Relaxed structures from a DFT study of an O vacancy near the interface of SiO2 on 4H-SiC(1-100)

They can include metastable forms and reference structures, such as a clean host or a free molecule. Learned potentials proposed many of the starting structures, and made any amorphous part.

A periodic cell (C160H8O137Si224, charge -1, net moment 1 μB), relaxed in HSE06:
529
Lattice="12.3112 10.0772 0 -12.3112 10.0772 0 -0.1149 0.7693 25.09" pbc="T T T"
Si -4.687 5.172 0.19
Si 4.526 5.277 0.212
C -4.555 7.079 0.231
C 7.744 7.059 0.215
C -7.704 7.195 0.165
C 4.586 7.181 0.211
H -9.275 10.03 0.189
H 3.034 10.011 0.186
Si -4.687 15.227 0.232
Si 4.525 15.357 0.181
C 1.49 17.259 0.248
Si 1.48 5.29 0.333
C 1.48 7.178 0.258
Si 1.476 15.37 0.326
C -1.59 17.11 0.34
Si -1.565 5.151 0.36
C -1.576 7.046 0.382
Si -1.577 15.219 0.36
Si 3.023 2.783 1.137
C -3.16 4.542 1.138
Si -9.257 7.762 1.137
Si -6.15 7.772 1.074
Si 6.153 7.758 1.078
Si 6.093 12.755 1.136
Si 3.026 12.861 1.131
C 6.074 14.647 1.051
C -6.242 14.652 1.096
Si -0.02 2.648 1.171
Si -3.128 2.695 1.236
C -0.016 4.535 1.187
C 3.029 4.672 1.212
Si 9.204 7.749 1.199
Si -3.1 7.759 1.222
Si -0.034 7.758 1.199
Si 3.047 7.756 1.153
C -9.269 9.629 1.212
C -0.078 9.637 1.213
C 3.039 9.626 1.215
C 6.164 9.644 1.175
C 9.189 9.648 1.195
C -6.145 9.656 1.182
C -3.121 9.655 1.202
Si -0.018 12.726 1.172
Si -6.219 12.772 1.165
C -3.156 14.618 1.17
C -0.018 14.613 1.183
C 3.033 14.755 1.194
Si -0.045 17.834 1.168
C -0.079 19.713 1.206
Si -3.127 12.776 1.254
C 1.524 2.084 2.042
Si -7.721 10.28 2.037
Si 4.592 10.274 2.03
C -7.766 12.177 2.023
C 1.528 12.165 2.042
C 4.549 12.176 2.011
C -1.571 2.078 2.083
Si -10.816 10.269 2.05
Si -4.648 10.268 2.107
Si -1.588 10.263 2.111
Si 1.498 10.271 2.054
Si 7.661 10.261 2.096
Si 10.719 10.259 2.104
C -4.68 12.162 2.088
C -1.566 12.156 2.09
C 7.63 12.16 2.072
Si -6.202 5.212 2.875
Si -3.132 5.21 2.922
Si 6.107 5.217 2.9
C -6.165 7.113 2.866
C 3.046 7.136 2.942
C 6.146 7.114 2.879
Si -3.129 15.29 2.937
C -0.033 17.178 2.936
C 3.053 17.215 2.925
Si -0.031 5.199 2.958
Si 3.041 5.25 2.967
C -3.103 7.106 2.967
C -0.028 7.1 2.958
Si -0.032 15.278 2.953
Si 3.044 15.328 2.954
C -3.105 17.185 2.957
Si -1.572 2.702 3.84
Si 1.51 2.705 3.822
C -4.669 4.592 3.805
C -1.586 4.59 3.824
C 4.581 4.599 3.825
Si -4.649 7.734 3.821
Si -1.563 7.731 3.848
Si 1.51 7.746 3.838
Si 7.663 7.735 3.82
Si -7.71 7.751 3.79
Si 4.601 7.751 3.795
C -10.813 9.633 3.828
C -7.717 9.639 3.815
C 1.499 9.635 3.832
C 4.594 9.64 3.814
Si -7.744 12.787 3.809
Si -4.66 12.784 3.842
Si -1.568 12.781 3.846
Si 1.513 12.785 3.821
Si 4.57 12.785 3.8
Si 7.649 12.781 3.83
C -4.667 14.671 3.821
C -1.581 14.668 3.831
C 1.51 14.675 3.846
C 4.585 14.676 3.809
Si -1.566 17.809 3.837
Si 1.508 17.823 3.821
C 1.507 4.594 3.854
C -4.643 9.622 3.86
C -1.575 9.62 3.866
C 7.667 9.624 3.855
C 10.735 9.62 3.86
Si -0.033 0.184 4.724
C -0.032 2.081 4.715
Si -9.266 10.26 4.702
Si -6.189 10.264 4.713
Si -3.108 10.259 4.741
Si -0.03 10.262 4.729
Si 3.048 10.262 4.703
Si 6.123 10.264 4.711
Si 9.202 10.259 4.736
C -9.271 12.156 4.706
C -6.201 12.157 4.698
C -3.11 12.156 4.725
C -0.028 12.159 4.717
C 3.044 12.158 4.703
C 6.11 12.157 4.693
C 9.197 12.156 4.719
Si -4.654 5.225 5.587
Si -1.576 5.225 5.6
Si 1.503 5.226 5.623
Si 4.586 5.228 5.593
C -7.714 7.123 5.576
C -4.644 7.117 5.596
C -1.565 7.115 5.619
C 1.509 7.121 5.619
C 4.597 7.125 5.583
C 7.669 7.119 5.597
Si -4.652 15.305 5.595
Si -1.572 15.303 5.603
Si 1.505 15.304 5.618
Si 4.588 15.304 5.584
C -1.564 17.194 5.612
C 1.509 17.198 5.606
Si -0.038 2.707 6.484
C -3.109 4.595 6.483
C -0.046 4.596 6.501
C 3.05 4.597 6.5
Si -6.179 7.745 6.474
Si -3.104 7.743 6.493
Si -0.031 7.743 6.509
Si 3.058 7.743 6.488
Si 6.134 7.747 6.476
C -9.266 9.63 6.479
C -6.181 9.632 6.482
C -3.098 9.632 6.508
C -0.03 9.631 6.502
C 3.047 9.632 6.482
C 6.131 9.634 6.483
C 9.213 9.633 6.505
Si -9.272 12.783 6.473
Si -6.189 12.783 6.461
Si -3.102 12.784 6.495
Si -0.034 12.785 6.487
Si 3.042 12.783 6.472
Si 6.123 12.781 6.458
Si 9.207 12.783 6.491
C -6.191 14.67 6.471
C -3.105 14.673 6.487
C -0.041 14.674 6.502
C 3.052 14.674 6.496
C 6.119 14.669 6.465
Si -3.103 17.822 6.491
Si -0.031 17.82 6.501
Si 3.057 17.819 6.48
C -0.031 19.708 6.498
C -7.725 12.155 7.325
C 4.588 12.156 7.327
C -1.563 2.089 7.394
C 1.494 2.08 7.356
Si -10.806 10.263 7.372
Si -7.723 10.261 7.351
Si -4.64 10.265 7.369
Si -1.559 10.267 7.397
Si 1.508 10.264 7.376
Si 4.589 10.261 7.355
Si 7.671 10.265 7.37
Si 10.751 10.268 7.394
C -4.648 12.158 7.352
C -1.56 12.166 7.397
C 1.497 12.158 7.359
C 7.662 12.159 7.352
C -6.166 7.117 8.242
C 6.147 7.119 8.243
Si -6.187 15.305 8.234
Si 6.123 15.303 8.232
Si -3.103 5.229 8.261
Si -0.05 5.227 8.282
Si 3.054 5.225 8.283
C -3.099 7.122 8.268
C -0.037 7.12 8.291
C 3.063 7.119 8.273
Si -3.1 15.308 8.264
Si -0.048 15.305 8.282
Si 3.054 15.301 8.281
C -3.097 17.201 8.267
C -0.036 17.197 8.285
C 3.062 17.195 8.267
Si 1.487 2.699 9.123
C -4.655 4.597 9.095
C 1.49 4.589 9.145
Si -7.688 7.733 9.137
Si -4.635 7.75 9.147
Si 4.626 7.735 9.141
Si 7.678 7.752 9.147
C -10.808 9.631 9.149
C -7.713 9.617 9.114
C -4.629 9.635 9.138
C 4.598 9.619 9.12
C 7.684 9.637 9.141
Si -7.718 12.785 9.075
Si -4.647 12.788 9.117
Si 1.489 12.776 9.126
Si 4.594 12.783 9.078
Si 7.664 12.787 9.118
C -4.653 14.675 9.094
C 1.49 14.667 9.149
Si 1.515 17.822 9.148
Si -1.559 2.715 9.181
C -1.584 4.607 9.208
C 4.61 4.596 9.164
Si -1.579 7.75 9.183
Si 1.515 7.745 9.154
C -1.55 9.639 9.174
C 1.505 9.631 9.154
C 10.76 9.64 9.171
Si -1.556 12.793 9.183
C -1.581 14.684 9.211
C 4.61 14.673 9.165
Si -1.577 17.828 9.18
C -9.257 12.125 9.904
C -6.201 12.15 9.949
C 3.054 12.126 9.91
Si -9.248 10.229 9.998
Si 3.063 10.229 10.008
Si -6.181 10.267 9.982
Si -3.091 10.277 10.036
Si 6.132 10.267 9.99
Si 9.221 10.278 10.041
C -3.114 12.159 10.011
C 6.111 12.151 9.955
C 9.197 12.16 10.014
C -0.013 2.099 10.1
Si -0.016 10.272 10.083
C -0.011 12.177 10.106
Si -0.019 20.349 10.079
Si -4.661 5.236 10.841
Si -4.659 15.316 10.838
Si 1.486 5.236 10.91
C -7.642 7.116 10.921
C -4.628 7.136 10.928
C 1.522 7.127 10.929
C 4.674 7.117 10.924
C 7.687 7.138 10.927
Si 1.484 15.315 10.915
C 1.522 17.205 10.924
Si 4.653 5.224 10.973
Si -1.592 5.258 11.014
C -1.598 7.153 10.987
Si -1.59 15.338 11.016
Si 4.652 15.299 10.976
C -1.594 17.232 10.984
Si -9.271 12.779 11.601
Si 3.04 12.779 11.607
C 3.039 4.589 11.729
C -6.169 9.682 11.745
Si -6.241 12.758 11.7
Si 6.072 12.758 11.708
C 3.037 14.668 11.734
C -3.189 4.567 11.778
Si 3.118 7.699 11.765
Si -6.133 7.809 11.819
Si -0.027 7.761 11.806
Si 6.185 7.808 11.827
C -9.229 9.571 11.776
C 3.08 9.572 11.791
C -3.084 9.7 11.822
C 6.145 9.682 11.754
C 9.23 9.702 11.827
Si -3.098 12.768 11.779
Si 9.213 12.765 11.786
C -6.099 14.629 11.845
C -3.187 14.646 11.774
Si -0.025 17.843 11.801
Si 3.114 17.776 11.762
Si -0.009 2.753 11.914
C -0.04 4.648 11.913
Si -3.134 7.824 11.861
C -0.007 9.627 11.878
Si -0.008 12.834 11.921
C 6.211 14.631 11.855
C -0.044 14.731 11.928
Si -3.13 17.902 11.86
C -0.009 19.707 11.874
C 1.62 2.055 12.642
Si -7.714 10.284 12.635
Si -4.657 10.34 12.647
Si 4.599 10.283 12.645
C -7.792 12.172 12.58
C -4.703 12.204 12.616
C 4.519 12.174 12.584
C 7.608 12.202 12.628
C -1.571 2.09 12.702
Si -10.729 10.226 12.676
Si 1.579 10.227 12.696
Si 7.657 10.334 12.663
C 1.62 12.134 12.652
C -1.573 12.168 12.7
Si -1.54 10.297 12.772
Si 10.773 10.295 12.785
O -3.61 4.947 13.13
O -3.61 15.015 13.128
O 3.294 6.923 13.211
O 3.284 17.005 13.213
O -0.08 7.092 13.301
O -0.069 17.186 13.3
Si 2.996 5.337 13.432
O -5.923 7.512 13.447
O 6.405 7.504 13.449
Si 2.991 15.416 13.437
O -3.339 7.576 13.49
Si -5.151 14.523 13.509
Si 7.163 14.529 13.523
O -3.323 17.642 13.482
Si 0.088 5.497 13.601
Si 0.082 15.595 13.618
H -1.637 2.481 13.726
H -1.643 12.55 13.727
O 2.126 2.531 13.921
O 2.13 12.616 13.929
O -4.993 12.909 13.857
O 7.321 12.915 13.865
H -7.672 9.829 14.038
H 4.642 9.832 14.049
Si -8.547 12.86 14.116
Si 3.771 12.865 14.122
O 1.572 5.254 14.17
O -10.536 9.722 14.201
O -4.699 9.741 14.161
O 1.749 9.742 14.232
O 7.625 9.722 14.171
O 1.568 15.333 14.18
O 4.006 4.406 14.304
Si -4.652 8.115 14.313
Si 7.681 8.095 14.327
O -1.463 9.832 14.337
O 4.008 14.491 14.308
O 10.859 9.836 14.352
O -0.901 5.041 14.783
O -5.667 15.192 14.844
O -0.912 15.2 14.824
O -5.64 5.122 14.873
O -8.118 12.177 15.486
O 4.21 12.177 15.485
O 2.836 7.747 15.702
Si -10.492 9.019 15.653
Si 1.798 8.999 15.671
O 2.853 17.838 15.735
O 7.707 7.805 15.906
O -4.647 7.863 15.905
O 0.263 8.516 15.936
Si -1.081 9.43 15.862
Si -1.087 19.5 15.886
O 0.295 18.642 15.954
Si -0.958 4.709 16.369
O -1.223 13.178 16.43
Si -0.934 14.77 16.386
Si -6.167 15.24 16.378
Si 6.164 15.238 16.409
O -1.325 3.143 16.529
O -7.191 6.406 16.495
O 5.105 6.401 16.458
O -2.348 8.766 16.575
O -2.275 18.683 16.561
O -9.963 10.117 16.728
O -0.697 10.713 16.737
Si -8.283 7.529 16.844
Si 4.013 7.522 16.816
O 2.323 10.058 16.789
O 11.502 10.728 16.776
Si -8.087 12.928 16.924
Si 4.248 12.906 16.932
O -6.791 13.86 16.946
O -2.146 5.573 17.014
O 5.541 13.852 16.958
O 2.991 3.872 17.133
O 0.478 4.948 17.119
O -7.64 9.023 17.114
O 4.671 9.007 17.067
O 3.02 13.942 17.132
O 0.506 15.014 17.126
Si -3.798 8.436 17.201
Si 8.566 8.375 17.218
O -4.833 15.328 17.228
O -2.136 15.49 17.161
O -4.828 5.28 17.287
Si -0.545 12.115 17.441
Si -0.604 2.051 17.485
O 0.958 2.441 17.644
Si 3.655 10.111 17.743
Si -8.675 10.156 17.719
O 0.994 12.517 17.71
Si 1.546 3.938 17.834
O 7.9 9.71 17.838
Si 1.584 14.019 17.843
O -4.543 9.708 17.923
O 4.218 11.625 17.923
O -8.082 11.651 17.926
Si -3.439 5.644 17.989
Si -3.494 15.62 18.036
O 3.233 7.104 18.167
O 3.259 17.197 18.214
O -3.619 7.242 18.298
O -3.608 17.229 18.317
O -1.228 12.183 18.89
O -1.172 2.143 18.977
O -3.225 4.61 19.203
O 3.303 9.541 19.213
O -9.109 9.61 19.181
O -3.463 14.474 19.206
O 1.78 4.331 19.38
Si 8.001 10.363 19.431
O 1.827 14.435 19.381
Si -4.335 10.233 19.477
Si 3.238 7.945 19.56
Si -9.002 8.031 19.555
O -2.778 9.796 19.643
O 9.622 9.874 19.566
O 8.083 12.15 19.554
O -4.447 11.877 19.763
O -7.541 7.769 20.182
O 1.819 7.686 20.256
Si -3.752 13.308 20.331
Si 8.687 13.487 20.263
O 4.49 7.451 20.399
O -5.365 9.348 20.421
O 2.035 17.724 20.437
O -0.655 18.264 20.382
O -0.806 8.084 20.45
Si -1.002 12.212 20.492
Si -0.996 2.174 20.583
Si 10.607 9.41 20.735
Si -1.72 9.387 20.783
Si 1.219 4.328 20.897
Si 1.201 14.429 20.869
O -0.774 10.691 21.014
O -2.38 12.827 21.045
O 0.213 13.152 20.983
O -2.314 2.937 21.11
O 0.283 3.029 21.076
O 0.37 5.703 21.103
Si 0.501 7.321 21.072
Si 5.964 7.824 21.086
Si -6.233 8.102 21.063
O 11.482 10.734 21.128
O 0.385 15.827 21.055
Si 0.576 17.444 21.069
O 6.626 6.304 21.343
O -5.377 6.739 21.251
O -4.462 4.28 21.4
O -4.494 14.11 21.539
O 9.604 8.965 21.921
O 2.466 4.173 21.957
O -2.719 9.095 22.015
O 2.419 14.232 21.955
Si -4.492 5.711 22.155
Si -4.607 15.596 22.217
O -3.228 16.505 22.313
O -3.072 6.514 22.37
O -6.826 8.394 22.532
O 0.633 7.882 22.573
O 5.419 8.116 22.636
O 0.632 17.965 22.588
Si -3.037 17.957 23.035
Si -2.963 7.962 23.105
O -9.378 8.98 23.136
O 2.92 8.979 23.165
Si 2.756 4.515 23.509
Si 2.731 14.588 23.5
Si -7.841 8.948 23.63
Si 4.466 8.865 23.637
O -4.985 5.506 23.708
Si 1.393 8.781 23.655
O -11.548 10.299 23.708
O 0.739 10.288 23.701
O 4.999 10.424 23.733
Si 1.404 18.868 23.653
O 4.102 5.409 23.802
O -7.358 10.511 23.774
O -4.962 15.428 23.807
O 4.079 15.501 23.764
O 1.467 5.419 23.93
O 7.941 8.235 23.935
O 10.491 10.936 23.92
O -4.673 10.994 23.892
O -1.827 10.964 23.922
O 7.651 10.974 23.884
O 1.447 15.494 23.924
H -1.626 5.513 24.037
O -4.33 8.275 23.962
H -1.663 15.55 24.044
O -1.742 18.151 24.018
O -1.676 8.156 24.075
Si -0.333 1.036 24.579
O 2.853 3.263 24.585
Si -0.336 11.111 24.586
Si -6.146 11.205 24.583
Si 6.168 11.163 24.557
Si -3.249 11.295 24.628
Si 9.067 11.28 24.619
O 2.854 13.344 24.576
O -0.098 2.652 24.785
O -0.091 12.727 24.789
O -6.362 12.808 24.78
O 5.941 12.773 24.758
O -3.232 12.911 24.846
O 9.083 12.901 24.83
